Relaxed structures from a DFT study of an O vacancy near the interface of Al2O3 on 4H-SiC(0001)

They can include metastable forms and reference structures, such as a clean host or a free molecule. Learned potentials proposed many of the starting structures, and made any amorphous part.

A periodic cell (Al100C150H8O161Si150, charge +2), relaxed in HSE06:
569
Lattice="10.6706 11.0892 0 -11.5242 11.0892 0 0.2194 0.2714 24.2736" pbc="T T T"
C 3.372 7.539 0.121
C -3.37 11.878 0.119
C 7.733 11.873 0.124
C -3.788 3.741 0.221
C -4.611 6.656 0.223
C 0.4 8.218 0.22
C -5.522 9.618 0.191
C 5.564 9.622 0.159
C 2.54 10.471 0.163
C -1.222 14.177 0.227
C -4.237 14.824 0.204
C -7.265 15.513 0.182
C 3.844 15.524 0.188
C -5.076 17.74 0.193
C -0.006 19.282 0.209
C -2.866 19.986 0.249
C 0.038 0.074 0.298
C -0.794 3.053 0.254
C 1.253 5.226 0.347
C -7.667 7.501 0.279
C -2.469 8.913 0.339
C -8.526 10.459 0.281
C -6.372 12.595 0.323
C 4.732 12.6 0.302
C 2.193 2.317 0.377
C -1.654 5.981 0.436
C -0.407 11.21 0.352
C 1.762 13.429 0.37
C 0.847 16.322 0.371
C -2.088 17.06 0.421
Si 4.7 6.197 0.711
Si -2.513 2.498 0.813
Si -6.364 6.183 0.777
Si 1.689 7.007 0.827
Si -4.24 8.394 0.84
Si 6.871 8.39 0.776
Si 3.881 9.206 0.815
Si -5.059 11.347 0.816
Si 6.039 11.343 0.799
Si -2.939 13.609 0.793
Si 5.166 14.35 0.847
Si 0.444 1.813 0.91
Si -3.383 5.442 0.922
Si -7.19 9.197 0.913
Si -10.242 9.881 0.891
Si 0.848 9.924 0.878
Si -2.131 10.693 0.898
Si 8.982 10.663 0.86
Si 3.036 12.154 0.936
Si 0.008 12.952 0.922
Si -5.935 14.348 0.854
Si -3.823 16.534 0.884
Si 1.267 18.096 0.87
Si 2.61 4.039 0.994
Si -1.228 7.695 1.042
Si -8.053 12.143 0.993
Si 2.191 15.143 1.01
Si -1.629 18.777 0.992
Si -0.416 4.726 1.061
Si -0.839 15.83 1.061
C -2.515 2.509 2.734
C -6.369 6.217 2.712
C 4.702 6.23 2.663
C 1.733 6.964 2.737
C -4.214 8.429 2.743
C 6.886 8.43 2.695
C 3.858 9.196 2.712
C -5.071 11.379 2.732
C 6.024 11.374 2.714
C -2.943 13.606 2.724
C 5.163 14.348 2.748
C 0.476 1.791 2.792
C 2.594 4.019 2.837
C -3.379 5.463 2.799
C -7.221 9.196 2.784
C -10.199 9.914 2.78
C 0.896 9.924 2.762
C -2.097 10.668 2.781
C 9.006 10.656 2.755
C -8.068 12.137 2.833
C 3.023 12.13 2.79
C 0.047 12.904 2.802
C -5.941 14.351 2.75
C -3.815 16.557 2.772
C 1.313 18.05 2.775
C -1.659 18.787 2.843
C -0.397 4.731 2.886
C -1.23 7.699 2.87
C 2.176 15.109 2.852
C -0.823 15.829 2.889
Si 5.161 7.946 3.325
Si -1.245 1.288 3.402
Si -2.117 4.222 3.441
Si -5.095 4.984 3.396
Si 3.028 5.756 3.396
Si -2.959 7.194 3.429
Si -5.931 7.938 3.378
Si -8.925 8.682 3.418
Si 2.171 8.686 3.388
Si -0.814 9.442 3.428
Si -3.802 10.157 3.398
Si 7.298 10.15 3.371
Si -6.768 10.902 3.421
Si 4.322 10.895 3.384
Si -9.783 11.633 3.427
Si 1.313 11.647 3.414
Si -1.673 12.396 3.409
Si -4.648 13.112 3.37
Si 6.447 13.103 3.368
Si -7.63 13.871 3.432
Si 3.469 13.864 3.423
Si -2.549 15.322 3.429
Si -5.53 16.086 3.368
Si 2.609 16.842 3.42
Si -3.384 18.286 3.399
Si -1.241 20.52 3.422
Si 0.894 3.5 3.465
Si 0.052 6.466 3.461
Si 0.468 14.605 3.475
Si -0.38 17.564 3.464
C 5.16 7.945 5.243
C 0.9 3.5 5.335
C -2.102 4.235 5.322
C 3.031 5.738 5.291
C 0.051 6.464 5.333
C -2.95 7.202 5.311
C -5.933 7.939 5.281
C 2.177 8.68 5.285
C -0.807 9.434 5.309
C -3.799 10.155 5.291
C 7.297 10.154 5.271
C -6.78 10.899 5.305
C 4.311 10.895 5.277
C -9.775 11.634 5.31
C 1.322 11.638 5.301
C -1.667 12.387 5.303
C 9.431 12.38 5.297
C -4.654 13.113 5.275
C 6.442 13.107 5.273
C -7.636 13.861 5.312
C 3.463 13.854 5.308
C 0.474 14.597 5.344
C -2.532 15.33 5.315
C -5.521 16.085 5.27
C 5.582 16.075 5.291
C 2.609 16.824 5.311
C -0.38 17.556 5.338
C -3.38 18.294 5.292
C 1.752 19.768 5.309
C -1.237 20.52 5.307
Si 0.469 1.773 5.938
Si 2.61 4.007 5.932
Si -0.387 4.733 5.946
Si -3.381 5.476 5.931
Si 4.737 6.229 5.909
Si 1.757 6.959 5.939
Si -1.238 7.703 5.931
Si -4.231 8.435 5.929
Si 6.862 8.435 5.908
Si -7.21 9.172 5.929
Si 3.887 9.172 5.908
Si 0.903 9.912 5.928
Si -2.096 10.661 5.925
Si 8.999 10.655 5.919
Si -5.075 11.389 5.92
Si 6.018 11.382 5.907
Si -8.065 12.13 5.926
Si 3.033 12.127 5.919
Si 0.044 12.869 5.938
Si -2.957 13.608 5.93
Si 8.14 13.6 5.929
Si 5.174 14.347 5.919
Si -5.923 14.357 5.912
Si 2.185 15.094 5.939
Si -0.818 15.828 5.947
Si -3.811 16.572 5.916
Si 4.314 17.311 5.932
Si 1.327 18.046 5.95
Si -1.671 18.793 5.928
Si 0.472 20.998 5.935
C 0.476 1.771 7.818
C 2.612 4.002 7.816
C -0.385 4.732 7.825
C -3.368 5.483 7.809
C 4.742 6.226 7.802
C 1.757 6.949 7.823
C -1.235 7.704 7.806
C -4.231 8.434 7.814
C 6.86 8.435 7.8
C -7.212 9.173 7.822
C 3.884 9.174 7.808
C 0.908 9.901 7.812
C -2.094 10.657 7.808
C 8.999 10.655 7.804
C -5.081 11.383 7.804
C 6.01 11.379 7.796
C -8.063 12.131 7.807
C 3.035 12.129 7.804
C 0.051 12.862 7.82
C -2.957 13.605 7.817
C 8.138 13.601 7.816
C -5.916 14.358 7.799
C 5.179 14.352 7.808
C 2.187 15.088 7.824
C -0.813 15.822 7.828
C -3.796 16.575 7.799
C 4.317 17.309 7.819
C 1.328 18.035 7.833
C -1.667 18.793 7.805
C 0.478 20.989 7.818
Si -0.82 2.996 8.432
Si -1.663 5.983 8.443
Si 0.473 8.176 8.448
Si -2.524 8.929 8.441
Si 8.568 8.927 8.435
Si 2.608 10.41 8.449
Si -0.376 11.129 8.431
Si -3.387 11.876 8.443
Si 7.704 11.872 8.439
Si -6.351 12.628 8.421
Si 4.745 12.623 8.426
Si -9.336 13.362 8.441
Si 1.763 13.361 8.444
Si -1.245 14.088 8.437
Si -7.199 15.586 8.428
Si 3.898 15.581 8.442
Si -2.092 17.073 8.443
Si -5.071 17.798 8.447
Si -0.807 22.216 8.434
Si 1.326 5.222 8.454
Si -4.643 6.707 8.459
Si 3.462 7.452 8.45
Si -5.505 9.66 8.464
Si 5.587 9.659 8.46
Si -8.491 10.411 8.453
Si -4.214 14.866 8.451
Si 6.881 14.862 8.454
Si 0.897 16.309 8.462
Si 3.033 18.536 8.457
Si 0.041 19.264 8.454
C -0.831 2.979 10.309
C -1.644 5.997 10.314
C -4.635 6.701 10.344
C 0.484 8.162 10.345
C -2.525 8.934 10.32
C 8.564 8.933 10.313
C -0.37 11.114 10.312
C -3.406 11.865 10.343
C 7.681 11.864 10.339
C -6.347 12.638 10.293
C 4.744 12.635 10.303
C -9.328 13.366 10.349
C -1.255 14.071 10.317
C -7.195 15.577 10.32
C 3.902 15.573 10.338
C -2.072 17.087 10.315
C -5.063 17.792 10.332
C 0.053 19.25 10.35
C -0.801 22.201 10.317
C 1.325 5.202 10.361
C 3.455 7.448 10.353
C -5.513 9.651 10.371
C 5.575 9.652 10.378
C -8.489 10.423 10.358
C 2.607 10.424 10.36
C 1.769 13.366 10.354
C -4.198 14.886 10.366
C 6.894 14.883 10.37
C 0.897 16.288 10.37
C 3.025 18.53 10.354
Si 0.472 1.758 10.894
Si 2.628 3.999 10.93
Si -0.414 4.717 10.933
Si 4.762 6.217 10.934
Si 0.905 9.883 10.948
Si 8.993 10.648 10.901
Si -2.094 10.652 10.903
Si 0.047 12.847 10.895
Si -2.969 13.589 10.899
Si 8.125 13.585 10.891
Si -5.897 14.356 10.903
Si 5.197 14.35 10.916
Si 2.198 15.087 10.944
Si -0.844 15.81 10.945
Si 4.333 17.306 10.944
Si -3.315 5.538 11.03
Si 1.754 6.916 10.959
Si -1.239 7.717 10.951
Si -4.223 8.417 11.001
Si 6.868 8.416 10.997
Si -7.223 9.163 10.955
Si 3.867 9.17 10.972
Si -5.123 11.381 10.98
Si 5.968 11.379 10.991
Si -8.035 12.155 10.951
Si 3.054 12.155 10.962
Si -3.744 16.632 11.031
Si 1.322 18.004 10.965
Si -1.673 18.808 10.955
Si 0.479 20.97 10.954
H 0.503 1.711 12.368
H 4.73 6.186 12.426
H 0.079 12.79 12.371
H 4.302 17.278 12.435
O -0.535 4.638 12.513
O -1.983 10.723 12.545
O 9.071 10.718 12.536
O -0.965 15.737 12.528
O 2.797 4.011 12.607
O 1.861 6.873 12.625
O -1.34 7.887 12.609
O -4.173 8.281 12.6
O 6.902 8.284 12.597
O -7.343 9.256 12.611
O 3.713 9.281 12.643
O 0.891 9.694 12.598
O -5.344 11.432 12.616
O 5.737 11.438 12.632
O -7.883 12.249 12.633
O 3.185 12.253 12.648
O -3.079 13.519 12.564
O 8.004 13.522 12.556
O -5.891 14.281 12.574
O 5.201 14.265 12.594
O 2.365 15.095 12.628
O 1.416 17.952 12.63
O -1.783 18.98 12.609
O 0.475 20.776 12.603
O -3.105 5.7 12.663
O -3.544 16.806 12.659
Al -2.975 7.397 13.54
Al -6.857 10.835 13.469
Al 4.223 10.882 13.524
Al -7.466 14.002 13.518
Al 3.635 14.006 13.542
Al -3.424 18.498 13.547
Al -1.751 4.05 13.633
Al 2.081 8.487 13.639
Al -0.934 9.432 13.65
Al -4.611 13.428 13.738
Al 6.479 13.405 13.738
Al -2.154 15.141 13.669
Al 1.611 19.559 13.658
Al -1.374 20.498 13.679
Al -1.951 12.103 13.769
Al 9.133 12.096 13.752
Al 2.562 5.401 13.908
Al 2.141 16.494 13.92
O -0.777 2.579 14.123
O -1.174 13.665 14.134
O 10.453 11.076 14.426
O -0.658 11.068 14.496
O -3.367 3.734 14.584
O -2.371 8.865 14.615
O -8.353 10.112 14.614
O -3.553 12.093 14.613
O 7.525 12.085 14.606
O 4.674 12.99 14.643
O -6.36 13.051 14.616
O -3.775 14.835 14.584
O -2.829 19.966 14.618
O 3.946 4.379 14.697
O 2.857 7.065 14.748
O 2.734 10.114 14.705
O 3.522 15.466 14.719
O 2.475 18.151 14.719
O 0.531 8.816 14.751
O 0.067 19.846 14.76
O 1.272 4.493 14.905
Al 1.057 10.933 14.94
Al -10.024 10.965 14.856
O -9.521 12.676 14.899
Al 0.703 2.729 15.038
O -1.345 5.192 15.014
O 1.541 12.644 15.027
O 0.861 15.598 14.957
Al 0.29 13.854 15.062
O -1.745 16.247 15.083
O -5.958 10.532 15.205
O -3.881 17.88 15.247
O -3.465 6.8 15.255
O 5.081 10.549 15.269
Al -3.133 5.102 15.701
Al -3.561 16.197 15.721
Al -4.379 11.195 15.828
Al 6.698 11.186 15.82
Al 0.143 5.425 15.907
Al -0.265 16.541 15.974
Al -7.28 9.614 16.091
Al -2.947 8.35 16.195
Al 3.78 9.582 16.184
Al -6.754 12.398 16.196
Al -3.378 19.442 16.22
Al 4.313 12.338 16.266
Al -7.069 15.408 16.373
Al 4.013 15.428 16.405
Al 2.832 7.095 16.511
Al 0.436 8.581 16.509
Al 2.44 18.226 16.471
O -0.172 2.287 16.607
O 0.925 6.852 16.586
O -10.53 10.576 16.613
O -0.568 13.502 16.649
O 0.567 17.949 16.607
Al -0.059 19.666 16.581
O 0.606 10.555 16.748
O -6.527 8.007 16.833
O 4.496 7.969 16.829
O -5.305 15.44 16.754
O 5.796 15.446 16.765
O -8.767 8.841 16.863
O -3.675 10.002 16.935
O 7.374 9.99 16.903
O -5.118 12.464 16.913
O 5.971 12.46 16.92
O 2.276 8.802 17.035
O -1.338 8.461 17.126
O -7.651 11.121 17.069
O -7.476 13.792 17.089
O 3.604 13.797 17.093
O 3.245 5.441 17.225
O -1.822 19.506 17.157
O -2.177 5.036 17.296
O 3.524 11 17.302
O -2.677 16.135 17.345
O 2.837 16.6 17.261
Al 0.202 0.842 17.52
O 0.381 4.575 17.505
Al -0.078 12.066 17.493
O -0.095 15.796 17.649
Al -1.049 3.49 17.708
Al -4.699 14.037 17.718
Al 6.42 14.025 17.698
O -4.294 18.525 17.725
O -3.713 7.474 17.759
Al -1.511 14.671 17.759
Al -9.211 10.364 17.875
O -3.012 13.711 18.093
O 8.098 13.691 18.08
Al -5.429 7.742 18.203
Al 5.574 7.779 18.228
Al 1.892 10.298 18.19
Al 1.921 4.871 18.306
Al -2.337 6.458 18.316
O -9.735 12.089 18.382
O 1.431 12.16 18.428
Al 1.443 16.277 18.402
Al -2.976 17.53 18.382
O 9.624 11.19 18.533
O -1.357 11.264 18.469
Al -8.226 13.014 18.491
Al -1.194 9.461 18.622
Al 2.841 13.222 18.564
O 0.157 20.105 18.645
Al -3.945 10.258 18.731
Al 7.138 10.279 18.69
O 0.532 9.055 18.853
O 5.507 9.495 18.867
O -5.483 9.415 18.956
Al -1.63 20.079 18.977
O -0.476 2.605 19.234
O 2.412 3.364 19.166
O 1.929 14.654 19.185
O -0.929 13.726 19.26
O -0.972 6.956 19.381
O -8.385 9.958 19.353
Al 8.719 12.521 19.392
Al -2.376 12.558 19.381
O -5.435 14.562 19.373
O 5.791 14.585 19.376
O -1.756 18.258 19.423
O -5.718 6.456 19.516
O -4.072 11.836 19.523
O -6.892 12.209 19.49
O 4.218 12.419 19.469
O 1.578 5.968 19.635
O 5.146 6.542 19.576
O 8.192 9.264 19.625
O -2.653 9.361 19.632
Al 4.349 10.642 19.57
O 6.945 11.871 19.556
O -2.949 5.582 19.732
Al -6.768 10.399 19.707
O 1.275 17.529 19.693
Al 0.776 7.556 19.831
O 2.668 10.252 19.84
O -3.566 16.641 19.789
Al 1.38 19.475 19.85
Al -4.593 5.143 19.939
Al -5.233 16.257 19.976
Al 1.029 2.702 20.087
Al 0.557 13.97 20.108
Al -5.687 13.172 20.487
Al 5.505 13.209 20.487
O -7.67 8.13 20.611
O 2.592 7.95 20.722
Al -1.668 6.179 20.883
Al -2.179 17.363 20.941
O -10 12.353 21.045
O -1.307 20.739 20.978
Al -6.64 6.89 21.089
O 1.058 12.522 21.06
Al 4.094 7.035 21.153
O -1.909 12.14 21.171
O 9.193 12.216 21.2
O 0.233 15.291 21.2
O 0.737 3.995 21.26
O -0.531 9.662 21.303
O 4.6 10.294 21.343
Al -2.453 9.218 21.445
Al 8.513 9.166 21.426
Al 1.054 16.912 21.434
Al 1.602 5.602 21.456
O -6.565 10.305 21.468
Al 10.716 11.302 21.513
O 0.962 20.093 21.543
O 3.41 5.422 21.649
O 0.163 7.031 21.56
Al 2.99 9.493 21.645
Al -0.33 11.444 21.599
O -7.125 13.613 21.623
O 3.999 13.675 21.632
O 3.004 16.569 21.612
O -2.674 7.402 21.681
O -0.563 17.905 21.74
O -3.333 18.484 21.724
O -4.555 5.178 21.774
O -5.287 7.867 21.827
O 5.577 7.864 21.828
O -4.333 13.401 21.765
O 6.805 13.443 21.795
O -5.168 16.19 21.809
O -3.791 10.314 21.943
O -1.777 4.695 22.004
O 7.273 10.339 21.979
O -2.318 15.767 21.992
Al -8.057 9.307 22.06
Al 2.541 12.583 22.097
Al -8.573 12.497 22.155
Al -3.282 12.01 22.372
Al 7.835 12.012 22.384
Al -3.413 3.958 22.539
Al -5.319 9.568 22.503
Al 5.742 9.586 22.476
Al -3.904 15.037 22.509
Al -4.76 17.861 22.53
Al -0.448 19.579 22.532
Al -4.126 6.808 22.567
Al -7.536 15.11 22.648
Al 3.489 15.175 22.646
Al -0.161 8.486 22.701
Al -0.711 15.339 22.745
Al -0.23 4.07 22.758
O 2.628 10.921 22.881
O 3.381 8.133 22.962
O -7.496 8.039 23.133
O -8.349 10.932 23.052
O -2.169 20.216 23.13
O 2.598 2.802 23.194
O 1.127 5.278 23.212
O -1.814 9.116 23.214
O -11.142 11.471 23.16
O -0.079 11.635 23.231
O 2.163 13.921 23.189
O 0.794 16.368 23.229
H -6.172 12.847 23.503
H 4.947 12.874 23.482
H -1.393 6.264 23.619
H -1.811 17.388 23.608
